Relaxed structures from a DFT study of P on N's site at the threading mixed (a+c) dislocation in GaN (P63mc)

They can include metastable forms and reference structures, such as a clean host or a free molecule. Learned potentials proposed many of the starting structures, and made any amorphous part.

The defect in the perfect supercell (Ga336N335P, charge -2), relaxed in r2SCAN:
672
Lattice="17.5099 -19.2996 0 20.6935 19.2996 0 0 0 10.3674" pbc="T T T"
Ga 17.509 -17.701 0.076
Ga 15.71 -14.584 0.076
Ga 19.309 -14.584 0.076
N 22.31 -14.698 1.948
N 11.131 -11.941 1.95
N 14.308 -11.928 1.948
N 17.51 -11.94 1.942
N 20.711 -11.928 1.948
N 23.889 -11.94 1.95
N 9.544 -9.187 1.949
N 12.724 -9.179 1.95
N 15.915 -9.184 1.95
N 19.105 -9.184 1.95
N 22.295 -9.179 1.95
N 25.476 -9.185 1.949
N 7.956 -6.433 1.949
N 11.138 -6.428 1.949
N 14.324 -6.429 1.949
N 17.51 -6.429 1.949
N 20.696 -6.429 1.949
N 23.882 -6.427 1.949
N 27.064 -6.431 1.949
N 30.245 -6.434 1.949
N 6.367 -3.678 1.949
N 9.549 -3.674 1.949
N 12.734 -3.674 1.949
N 15.918 -3.674 1.949
N 19.102 -3.674 1.949
N 22.286 -3.674 1.949
N 25.471 -3.673 1.949
N 28.653 -3.676 1.949
N 31.835 -3.68 1.949
N 1.598 -0.943 1.948
N 4.777 -0.923 1.95
N 7.96 -0.919 1.949
N 11.144 -0.919 1.949
N 14.327 -0.919 1.949
N 17.51 -0.919 1.949
N 20.693 -0.919 1.949
N 23.877 -0.919 1.949
N 27.06 -0.919 1.949
N 30.242 -0.92 1.949
N 33.425 -0.924 1.95
N 36.604 -0.944 1.948
N 3.188 1.836 1.942
N 6.373 1.839 1.95
N 9.555 1.838 1.949
N 12.737 1.838 1.949
N 15.919 1.837 1.949
N 19.102 1.837 1.948
N 22.284 1.837 1.949
N 25.466 1.837 1.949
N 28.648 1.838 1.949
N 31.83 1.838 1.95
N 35.014 1.835 1.942
N 7.973 4.598 1.95
N 11.15 4.596 1.949
N 14.33 4.594 1.949
N 17.511 4.593 1.948
N 20.692 4.593 1.949
N 23.873 4.594 1.949
N 27.053 4.595 1.949
N 30.23 4.598 1.95
N 33.403 4.601 1.948
N 15.919 7.35 1.949
N 19.101 7.349 1.949
N 22.283 7.349 1.949
N 9.559 7.355 1.949
N 12.738 7.352 1.949
N 25.464 7.351 1.949
N 28.645 7.354 1.949
N 11.147 10.11 1.949
N 14.327 10.106 1.949
N 17.509 10.104 1.949
N 20.692 10.104 1.949
N 23.875 10.105 1.949
N 27.057 10.108 1.949
N 15.916 12.859 1.949
N 19.1 12.858 1.949
N 22.285 12.858 1.949
N 25.469 12.86 1.949
N 17.505 15.609 1.95
N 20.693 15.61 1.95
N 23.88 15.61 1.95
N 17.509 -17.517 2.009
N 15.87 -14.676 2.009
N 19.149 -14.676 2.009
Ga 17.51 -15.623 2.54
Ga 14.288 -15.633 2.599
Ga 20.731 -15.632 2.599
Ga 12.723 -12.86 2.588
Ga 22.297 -12.859 2.588
Ga 15.907 -12.829 2.599
Ga 19.112 -12.828 2.599
Ga 11.136 -10.103 2.589
Ga 14.317 -10.093 2.591
Ga 17.51 -10.1 2.586
Ga 20.703 -10.093 2.591
Ga 23.884 -10.103 2.588
Ga 27.065 -10.107 2.588
Ga 28.654 -7.352 2.588
Ga 9.548 -7.349 2.588
Ga 12.73 -7.343 2.589
Ga 15.917 -7.346 2.588
Ga 19.103 -7.346 2.588
Ga 22.29 -7.343 2.589
Ga 25.472 -7.348 2.588
Ga 4.779 -4.603 2.589
Ga 7.959 -4.595 2.588
Ga 11.141 -4.591 2.588
Ga 14.326 -4.592 2.588
Ga 17.51 -4.592 2.588
Ga 20.694 -4.591 2.588
Ga 23.879 -4.59 2.588
Ga 27.061 -4.593 2.588
Ga 30.243 -4.597 2.588
Ga 3.192 -1.854 2.591
Ga 35.011 -1.854 2.591
Ga 6.37 -1.841 2.588
Ga 9.552 -1.837 2.588
Ga 12.735 -1.837 2.588
Ga 15.918 -1.837 2.588
Ga 19.102 -1.837 2.588
Ga 22.285 -1.836 2.588
Ga 25.468 -1.836 2.588
Ga 28.651 -1.839 2.588
Ga 31.832 -1.842 2.588
Ga 1.618 0.891 2.599
Ga 4.782 0.916 2.586
Ga 7.964 0.919 2.588
Ga 11.146 0.919 2.588
Ga 14.328 0.919 2.588
Ga 17.51 0.919 2.588
Ga 20.693 0.919 2.588
Ga 23.875 0.919 2.588
Ga 27.057 0.919 2.588
Ga 30.239 0.917 2.588
Ga 33.421 0.915 2.586
Ga 36.584 0.891 2.599
Ga 6.385 3.677 2.591
Ga 9.561 3.676 2.589
Ga 12.74 3.675 2.588
Ga 15.92 3.675 2.588
Ga 19.101 3.674 2.588
Ga 22.283 3.675 2.588
Ga 25.463 3.675 2.588
Ga 28.642 3.675 2.589
Ga 31.818 3.676 2.591
Ga 7.968 6.436 2.589
Ga 11.148 6.433 2.588
Ga 14.329 6.432 2.588
Ga 17.51 6.431 2.588
Ga 20.692 6.43 2.588
Ga 23.874 6.431 2.588
Ga 27.055 6.433 2.588
Ga 30.235 6.435 2.589
Ga 12.736 9.189 2.588
Ga 15.918 9.187 2.588
Ga 19.101 9.186 2.588
Ga 22.284 9.186 2.588
Ga 25.466 9.188 2.588
Ga 28.648 9.191 2.588
Ga 14.325 11.943 2.588
Ga 17.508 11.941 2.588
Ga 20.692 11.941 2.588
Ga 23.877 11.942 2.588
Ga 27.06 11.944 2.588
Ga 15.913 14.695 2.589
Ga 19.099 14.694 2.588
Ga 22.286 14.695 2.589
Ga 20.693 17.448 2.588
N 14.297 -15.635 4.538
N 17.51 -15.623 4.512
N 20.722 -15.634 4.538
N 12.728 -12.863 4.541
N 22.291 -12.862 4.541
N 15.913 -12.835 4.538
N 19.106 -12.835 4.538
N 11.138 -10.105 4.541
N 14.32 -10.098 4.543
N 17.51 -10.101 4.541
N 20.7 -10.097 4.543
N 23.882 -10.105 4.541
N 27.064 -10.108 4.541
N 9.549 -7.35 4.541
N 28.653 -7.352 4.541
N 12.731 -7.345 4.541
N 15.917 -7.347 4.541
N 19.103 -7.346 4.541
N 22.289 -7.344 4.541
N 25.471 -7.349 4.541
N 4.779 -4.601 4.541
N 7.96 -4.595 4.541
N 11.142 -4.592 4.541
N 14.326 -4.592 4.541
N 17.51 -4.592 4.541
N 20.694 -4.592 4.541
N 23.878 -4.591 4.541
N 27.061 -4.594 4.541
N 30.243 -4.597 4.541
N 3.19 -1.849 4.543
N 6.37 -1.84 4.541
N 9.552 -1.837 4.541
N 12.735 -1.837 4.541
N 15.918 -1.837 4.541
N 19.102 -1.837 4.54
N 22.285 -1.837 4.54
N 25.468 -1.837 4.541
N 28.65 -1.838 4.541
N 31.832 -1.841 4.541
N 35.013 -1.849 4.543
N 1.616 0.9 4.538
N 4.781 0.916 4.541
N 7.963 0.919 4.541
N 11.145 0.919 4.541
N 14.328 0.919 4.54
N 17.51 0.919 4.54
N 20.693 0.919 4.54
N 23.875 0.919 4.54
N 27.058 0.919 4.541
N 30.239 0.918 4.541
N 33.421 0.915 4.541
N 36.587 0.9 4.538
N 6.38 3.676 4.543
N 9.559 3.676 4.541
N 12.739 3.675 4.541
N 15.92 3.675 4.54
N 19.101 3.675 4.54
N 22.283 3.675 4.54
N 25.464 3.675 4.541
N 28.645 3.675 4.541
N 31.823 3.676 4.543
N 7.965 6.435 4.541
N 11.146 6.433 4.541
N 14.328 6.432 4.54
N 17.51 6.431 4.54
N 20.692 6.431 4.54
N 23.874 6.431 4.541
N 27.057 6.433 4.541
N 30.238 6.434 4.541
N 12.735 9.189 4.541
N 15.918 9.188 4.541
N 19.101 9.187 4.541
N 22.284 9.187 4.541
N 25.467 9.188 4.541
N 28.65 9.191 4.541
N 14.325 11.944 4.541
N 17.508 11.943 4.541
N 20.693 11.942 4.541
N 23.877 11.943 4.541
N 27.061 11.945 4.541
N 15.914 14.698 4.541
N 19.1 14.698 4.541
N 22.286 14.698 4.541
N 20.693 17.454 4.541
Ga 17.509 -17.492 5.11
Ga 15.891 -14.688 5.11
Ga 19.128 -14.688 5.11
Ga 22.301 -14.7 5.183
Ga 11.135 -11.943 5.18
Ga 14.315 -11.935 5.183
Ga 17.51 -11.936 5.189
Ga 20.705 -11.934 5.183
Ga 23.884 -11.943 5.179
Ga 9.546 -9.188 5.18
Ga 12.727 -9.182 5.18
Ga 15.916 -9.184 5.18
Ga 19.103 -9.184 5.18
Ga 22.292 -9.181 5.18
Ga 25.474 -9.187 5.18
Ga 7.957 -6.433 5.18
Ga 11.139 -6.429 5.18
Ga 14.325 -6.429 5.18
Ga 17.51 -6.429 5.18
Ga 20.695 -6.429 5.18
Ga 23.881 -6.428 5.18
Ga 27.063 -6.431 5.18
Ga 30.244 -6.434 5.18
Ga 6.368 -3.678 5.18
Ga 9.55 -3.674 5.18
Ga 12.734 -3.674 5.18
Ga 15.918 -3.674 5.18
Ga 19.102 -3.674 5.179
Ga 22.286 -3.674 5.18
Ga 25.47 -3.674 5.18
Ga 28.652 -3.676 5.18
Ga 31.834 -3.679 5.18
Ga 1.596 -0.935 5.183
Ga 4.779 -0.922 5.18
Ga 7.961 -0.919 5.18
Ga 11.144 -0.918 5.18
Ga 14.327 -0.918 5.179
Ga 17.51 -0.918 5.179
Ga 20.693 -0.918 5.179
Ga 23.876 -0.918 5.179
Ga 27.059 -0.919 5.18
Ga 30.242 -0.92 5.18
Ga 33.424 -0.923 5.18
Ga 36.606 -0.935 5.183
Ga 3.192 1.834 5.189
Ga 6.372 1.837 5.18
Ga 9.555 1.838 5.18
Ga 12.737 1.838 5.18
Ga 15.919 1.838 5.179
Ga 19.101 1.837 5.179
Ga 22.284 1.837 5.179
Ga 25.466 1.837 5.18
Ga 28.648 1.838 5.18
Ga 31.83 1.837 5.18
Ga 35.011 1.833 5.189
Ga 7.97 4.597 5.18
Ga 11.149 4.596 5.18
Ga 14.329 4.594 5.18
Ga 17.51 4.594 5.179
Ga 20.692 4.594 5.179
Ga 23.873 4.594 5.18
Ga 27.054 4.595 5.18
Ga 30.233 4.596 5.18
Ga 33.411 4.599 5.183
Ga 15.919 7.35 5.18
Ga 19.101 7.349 5.179
Ga 22.283 7.35 5.18
Ga 9.556 7.354 5.18
Ga 12.737 7.352 5.18
Ga 25.465 7.351 5.18
Ga 28.647 7.353 5.18
Ga 11.145 10.11 5.18
Ga 14.327 10.107 5.18
Ga 17.509 10.105 5.18
Ga 20.692 10.105 5.18
Ga 23.875 10.106 5.18
Ga 27.058 10.108 5.18
Ga 15.916 12.86 5.18
Ga 19.101 12.86 5.18
Ga 22.285 12.86 5.18
Ga 25.469 12.861 5.18
Ga 17.506 15.613 5.18
Ga 20.693 15.615 5.18
Ga 23.879 15.614 5.18
N 17.509 -17.51 7.048
N 15.875 -14.68 7.048
N 19.144 -14.679 7.048
N 22.301 -14.698 7.133
N 11.132 -11.942 7.132
N 14.314 -11.936 7.133
N 17.51 -11.948 7.143
N 20.706 -11.936 7.133
N 23.887 -11.941 7.132
N 9.545 -9.187 7.133
N 12.726 -9.182 7.132
N 15.917 -9.187 7.133
N 19.102 -9.187 7.133
N 22.293 -9.181 7.132
N 25.475 -9.186 7.132
N 7.956 -6.432 7.133
N 11.138 -6.428 7.132
N 14.325 -6.43 7.133
N 17.51 -6.43 7.133
N 20.695 -6.43 7.133
N 23.882 -6.428 7.132
N 27.064 -6.431 7.132
N 30.245 -6.434 7.132
N 6.367 -3.677 7.133
N 9.549 -3.674 7.132
N 12.734 -3.674 7.133
N 15.918 -3.674 7.132
N 19.102 -3.674 7.132
N 22.286 -3.674 7.132
N 25.471 -3.674 7.132
N 28.653 -3.676 7.132
N 31.835 -3.678 7.133
N 1.594 -0.935 7.133
N 4.776 -0.92 7.133
N 7.96 -0.919 7.133
N 11.143 -0.919 7.133
N 14.327 -0.919 7.132
N 17.51 -0.919 7.132
N 20.693 -0.919 7.132
N 23.877 -0.919 7.132
N 27.06 -0.919 7.132
N 30.243 -0.92 7.133
N 33.426 -0.921 7.133
N 36.608 -0.935 7.133
N 3.182 1.839 7.143
N 6.369 1.838 7.133
N 9.554 1.838 7.133
N 12.736 1.838 7.132
N 15.919 1.837 7.132
N 19.102 1.837 7.132
N 22.284 1.837 7.132
N 25.467 1.838 7.132
N 28.65 1.838 7.133
N 31.833 1.837 7.133
N 35.021 1.839 7.143
N 7.97 4.598 7.132
N 11.149 4.596 7.132
N 14.329 4.594 7.132
N 17.511 4.593 7.132
N 20.692 4.593 7.132
N 23.873 4.594 7.132
N 27.054 4.595 7.132
N 30.233 4.597 7.132
N 33.412 4.601 7.133
N 15.919 7.35 7.132
N 19.101 7.349 7.132
N 22.283 7.349 7.132
N 9.558 7.355 7.132
N 12.738 7.352 7.132
N 25.465 7.351 7.132
N 28.645 7.353 7.132
N 11.146 10.11 7.132
N 14.327 10.106 7.132
N 17.51 10.105 7.132
N 20.692 10.104 7.132
N 23.875 10.105 7.132
N 27.057 10.108 7.132
N 15.917 12.86 7.132
N 19.1 12.858 7.132
N 22.285 12.859 7.132
N 25.468 12.861 7.132
N 17.507 15.612 7.132
N 20.693 15.611 7.132
N 23.879 15.613 7.132
Ga 17.51 -15.623 7.493
Ga 14.32 -15.613 7.763
Ga 20.699 -15.613 7.763
Ga 12.723 -12.86 7.771
Ga 15.906 -12.866 7.763
Ga 19.113 -12.865 7.763
Ga 22.296 -12.859 7.771
Ga 11.136 -10.104 7.771
Ga 14.319 -10.097 7.769
Ga 17.51 -10.105 7.775
Ga 20.7 -10.097 7.769
Ga 23.883 -10.103 7.771
Ga 27.065 -10.107 7.771
Ga 28.654 -7.352 7.771
Ga 9.548 -7.349 7.771
Ga 12.73 -7.345 7.771
Ga 15.918 -7.348 7.772
Ga 19.102 -7.348 7.772
Ga 22.29 -7.344 7.771
Ga 25.472 -7.348 7.771
Ga 4.778 -4.602 7.771
Ga 7.959 -4.595 7.772
Ga 11.141 -4.591 7.771
Ga 14.326 -4.592 7.771
Ga 17.51 -4.592 7.771
Ga 20.694 -4.592 7.771
Ga 23.879 -4.591 7.771
Ga 27.061 -4.593 7.771
Ga 30.243 -4.596 7.771
Ga 3.189 -1.849 7.769
Ga 6.369 -1.839 7.772
Ga 9.552 -1.837 7.771
Ga 12.735 -1.837 7.771
Ga 15.918 -1.837 7.771
Ga 19.102 -1.837 7.771
Ga 22.285 -1.837 7.771
Ga 25.468 -1.837 7.771
Ga 28.651 -1.838 7.771
Ga 31.833 -1.84 7.772
Ga 35.013 -1.85 7.769
Ga 1.586 0.909 7.763
Ga 4.777 0.918 7.775
Ga 7.962 0.919 7.772
Ga 11.145 0.919 7.771
Ga 14.328 0.919 7.771
Ga 17.51 0.919 7.771
Ga 20.693 0.919 7.771
Ga 23.875 0.919 7.771
Ga 27.058 0.919 7.771
Ga 30.241 0.918 7.772
Ga 33.425 0.917 7.775
Ga 36.617 0.909 7.763
Ga 6.38 3.677 7.769
Ga 9.559 3.676 7.771
Ga 12.739 3.675 7.771
Ga 15.92 3.675 7.771
Ga 19.101 3.674 7.771
Ga 22.283 3.675 7.771
Ga 25.464 3.675 7.771
Ga 28.644 3.676 7.771
Ga 31.823 3.676 7.769
Ga 7.967 6.436 7.771
Ga 11.148 6.433 7.771
Ga 14.329 6.432 7.771
Ga 17.51 6.431 7.771
Ga 20.692 6.431 7.771
Ga 23.874 6.431 7.771
Ga 27.055 6.433 7.771
Ga 30.236 6.435 7.771
Ga 12.736 9.189 7.771
Ga 15.918 9.187 7.771
Ga 19.101 9.186 7.771
Ga 22.284 9.186 7.771
Ga 25.466 9.188 7.771
Ga 28.648 9.191 7.771
Ga 14.325 11.943 7.771
Ga 17.508 11.941 7.771
Ga 20.692 11.941 7.771
Ga 23.877 11.942 7.771
Ga 27.06 11.945 7.771
Ga 15.914 14.697 7.771
Ga 19.099 14.695 7.771
Ga 22.286 14.696 7.771
Ga 20.693 17.449 7.771
N 14.238 -15.615 9.722
P 17.51 -15.623 9.707
N 20.781 -15.615 9.722
N 12.712 -12.853 9.726
N 22.308 -12.852 9.726
N 15.867 -12.794 9.722
N 19.152 -12.793 9.722
N 11.134 -10.1 9.725
N 14.308 -10.07 9.721
N 17.51 -10.098 9.727
N 20.711 -10.069 9.721
N 23.887 -10.099 9.725
N 27.066 -10.106 9.724
N 28.653 -7.352 9.724
N 9.548 -7.348 9.724
N 12.727 -7.336 9.723
N 15.917 -7.343 9.725
N 19.102 -7.343 9.725
N 22.293 -7.335 9.723
N 25.473 -7.346 9.724
N 4.784 -4.609 9.723
N 7.961 -4.595 9.724
N 11.141 -4.589 9.724
N 14.326 -4.59 9.724
N 17.51 -4.59 9.724
N 20.694 -4.59 9.724
N 23.879 -4.588 9.724
N 27.061 -4.593 9.724
N 30.241 -4.598 9.724
N 3.208 -1.873 9.721
N 34.995 -1.873 9.721
N 6.373 -1.841 9.725
N 9.553 -1.837 9.724
N 12.736 -1.836 9.724
N 15.919 -1.836 9.724
N 19.102 -1.836 9.724
N 22.285 -1.836 9.724
N 25.468 -1.836 9.724
N 28.649 -1.839 9.724
N 31.829 -1.843 9.725
N 1.628 0.84 9.722
N 36.574 0.839 9.722
N 4.784 0.915 9.727
N 7.966 0.917 9.725
N 11.147 0.919 9.724
N 14.329 0.919 9.724
N 17.51 0.919 9.724
N 20.692 0.919 9.724
N 23.875 0.919 9.724
N 27.056 0.918 9.724
N 30.236 0.916 9.725
N 33.419 0.914 9.727
N 6.41 3.673 9.721
N 9.569 3.675 9.723
N 12.742 3.675 9.724
N 15.921 3.675 9.724
N 19.101 3.674 9.724
N 22.282 3.675 9.724
N 25.461 3.675 9.724
N 28.634 3.674 9.723
N 31.793 3.672 9.721
N 7.972 6.437 9.724
N 11.149 6.433 9.724
N 14.329 6.431 9.724
N 17.51 6.431 9.724
N 20.692 6.43 9.724
N 23.873 6.431 9.724
N 27.053 6.432 9.724
N 30.231 6.435 9.724
N 12.736 9.188 9.724
N 15.918 9.186 9.724
N 19.101 9.186 9.724
N 22.284 9.186 9.724
N 25.466 9.188 9.724
N 28.648 9.191 9.724
N 14.323 11.941 9.724
N 17.507 11.94 9.724
N 20.692 11.94 9.724
N 23.878 11.941 9.724
N 27.062 11.943 9.724
N 15.908 14.689 9.723
N 19.097 14.691 9.725
N 22.288 14.691 9.725
N 20.693 17.435 9.726
Ga 22.353 -14.694 10.362
Ga 11.122 -11.936 10.364
Ga 14.284 -11.893 10.362
Ga 17.51 -11.942 10.356
Ga 20.735 -11.892 10.362
Ga 23.897 -11.935 10.364
Ga 9.542 -9.185 10.364
Ga 12.718 -9.168 10.364
Ga 15.916 -9.18 10.363
Ga 19.104 -9.18 10.363
Ga 22.302 -9.167 10.364
Ga 25.478 -9.183 10.364
Ga 7.956 -6.432 10.363
Ga 11.136 -6.424 10.364
Ga 14.324 -6.427 10.363
Ga 17.51 -6.427 10.363
Ga 20.696 -6.426 10.363
Ga 23.884 -6.423 10.364
Ga 27.064 -6.43 10.363
Ga 30.244 -6.435 10.363
Ga 6.369 -3.679 10.363
Ga 9.55 -3.673 10.363
Ga 12.734 -3.673 10.363
Ga 15.918 -3.673 10.363
Ga 19.102 -3.673 10.363
Ga 22.286 -3.673 10.363
Ga 25.471 -3.672 10.363
Ga 28.652 -3.676 10.363
Ga 31.833 -3.681 10.363
Ga 1.617 -0.982 10.362
Ga 36.585 -0.982 10.362
Ga 4.782 -0.925 10.363
Ga 7.963 -0.92 10.363
Ga 11.145 -0.919 10.363
Ga 14.327 -0.918 10.363
Ga 17.51 -0.918 10.363
Ga 20.693 -0.918 10.363
Ga 23.876 -0.918 10.363
Ga 27.059 -0.919 10.363
Ga 30.24 -0.921 10.363
Ga 33.421 -0.926 10.363
Ga 3.187 1.837 10.356
Ga 6.376 1.836 10.363
Ga 9.557 1.838 10.363
Ga 12.738 1.838 10.363
Ga 15.919 1.838 10.363
Ga 19.101 1.837 10.363
Ga 22.283 1.837 10.363
Ga 25.465 1.837 10.363
Ga 28.646 1.837 10.363
Ga 31.826 1.835 10.363
Ga 35.016 1.836 10.356
Ga 7.987 4.599 10.364
Ga 11.155 4.596 10.364
Ga 14.331 4.594 10.363
Ga 17.511 4.593 10.363
Ga 20.692 4.593 10.363
Ga 23.871 4.594 10.363
Ga 27.048 4.595 10.364
Ga 30.216 4.598 10.364
Ga 33.36 4.604 10.362
Ga 15.919 7.35 10.363
Ga 19.101 7.349 10.363
Ga 22.283 7.349 10.363
Ga 9.561 7.356 10.364
Ga 12.739 7.352 10.363
Ga 25.463 7.351 10.363
Ga 28.642 7.354 10.364
Ga 11.147 10.111 10.363
Ga 14.326 10.105 10.363
Ga 17.509 10.103 10.363
Ga 20.692 10.103 10.363
Ga 23.875 10.104 10.363
Ga 27.057 10.107 10.364
Ga 15.914 12.855 10.364
Ga 19.1 12.854 10.364
Ga 22.285 12.855 10.364
Ga 25.471 12.857 10.364
Ga 17.498 15.598 10.364
Ga 20.693 15.6 10.364
Ga 23.887 15.598 10.364
